Relaxed crystal structures

CeNiOs2B2 (Cmmm), relaxed in r2SCAN:
{"group": "Cmmm", "cell": {"a": 5.592, "b": 8.955, "c": 3.034}, "sites": [["Ce", "2a", 0, 0, 0], ["Ni", "2c", 0.5, 0, 0.5], ["Os", "4f", 0.25, 0.25, 0.5], ["B", "4i", 0, 0.3387, 0]]}

Cr3NiB6 (Amm2), relaxed in r2SCAN:
{"group": "Amm2", "cell": {"a": 2.948, "b": 3.058, "c": 17.702}, "sites": [["Cr", "2a", 0, 0, 0.4285], ["Cr", "2b", 0.5, 0, 0.5709], ["Cr", "2b", 0.5, 0, 0.2947], ["Ni", "2a", 0, 0, 0.7029], ["B", "2a", 0, 0, 0.0245], ["B", "2b", 0.5, 0, 0.9754], ["B", "2a", 0, 0, 0.121], ["B", "2b", 0.5, 0, 0.8794], ["B", "2b", 0.5, 0, 0.1732], ["B", "2a", 0, 0, 0.8259]]}

ScTiNiB6 (Pmma), relaxed in r2SCAN:
{"group": "Pmma", "cell": {"a": 5.898, "b": 3.23, "c": 8.198}, "sites": [["Ti", "2a", 0, 0, 0], ["Ni", "2e", 0.25, 0, 0.2783], ["Sc", "2e", 0.25, 0, 0.6374], ["B", "2f", 0.25, 0.5, 0.0927], ["B", "2f", 0.25, 0.5, 0.8788], ["B", "4j", 0.0098, 0.5, 0.2151], ["B", "4j", 0.0962, 0.5, 0.4197]]}

ScVNiB6 (Pmma), relaxed in r2SCAN:
{"group": "Pmma", "cell": {"a": 5.847, "b": 3.152, "c": 8.18}, "sites": [["V", "2a", 0, 0, 0], ["Ni", "2e", 0.25, 0, 0.2745], ["Sc", "2e", 0.25, 0, 0.6389], ["B", "2f", 0.25, 0.5, 0.09], ["B", "2f", 0.25, 0.5, 0.8784], ["B", "4j", 0.0093, 0.5, 0.2141], ["B", "4j", 0.0973, 0.5, 0.4206]]}

ZrVNiB6 (Pmma), relaxed in r2SCAN:
{"group": "Pmma", "cell": {"a": 5.855, "b": 3.193, "c": 8.186}, "sites": [["V", "2a", 0, 0, 0], ["Ni", "2e", 0.25, 0, 0.2751], ["Zr", "2e", 0.25, 0, 0.638], ["B", "2f", 0.25, 0.5, 0.0907], ["B", "2f", 0.25, 0.5, 0.8808], ["B", "4j", 0.0091, 0.5, 0.2129], ["B", "4j", 0.0941, 0.5, 0.4193]]}

HfVNiB6 (Pmma), relaxed in r2SCAN:
{"group": "Pmma", "cell": {"a": 5.84, "b": 3.175, "c": 8.156}, "sites": [["V", "2a", 0, 0, 0], ["Ni", "2e", 0.25, 0, 0.2765], ["Hf", "2e", 0.25, 0, 0.638], ["B", "2f", 0.25, 0.5, 0.0909], ["B", "2f", 0.25, 0.5, 0.8798], ["B", "4j", 0.0085, 0.5, 0.2138], ["B", "4j", 0.0937, 0.5, 0.4201]]}
